Relaxed crystal structures

MgHgBr2 (P-3m1), relaxed in r2SCAN+rVV10:
{"group": "P-3m1", "cell": {"a": 3.776, "c": 9.38}, "sites": [["Mg", "1a", 0, 0, 0], ["Hg", "1b", 0, 0, 0.5], ["Br", "2d", "1/3", "2/3", 0.1619]]}

MgHgI2 (P-3m1), relaxed in r2SCAN+rVV10:
{"group": "P-3m1", "cell": {"a": 4.102, "c": 9.711}, "sites": [["Mg", "1a", 0, 0, 0], ["Hg", "1b", 0, 0, 0.5], ["I", "2d", "1/3", "2/3", 0.1739]]}

YbMg2Bi2 (P-3m1), relaxed in r2SCAN+rVV10:
{"group": "P-3m1", "cell": {"a": 4.721, "c": 7.566}, "sites": [["Yb", "1a", 0, 0, 0], ["Mg", "2d", "1/3", "2/3", 0.6306], ["Bi", "2d", "1/3", "2/3", 0.2377]]}

Mg2PtBr2 (P-3m1), relaxed in r2SCAN+rVV10:
{"group": "P-3m1", "cell": {"a": 3.711, "c": 9.58}, "sites": [["Pt", "1a", 0, 0, 0], ["Mg", "2d", "1/3", "2/3", 0.1692], ["Br", "2d", "1/3", "2/3", 0.6703]]}

MgAuBr (P-3m1), relaxed in r2SCAN+rVV10:
{"group": "P-3m1", "cell": {"a": 3.712, "c": 11.643}, "sites": [["Au", "2d", "1/3", "2/3", 0.0779], ["Mg", "2c", 0, 0, 0.2278], ["Br", "2d", "1/3", "2/3", 0.64]]}
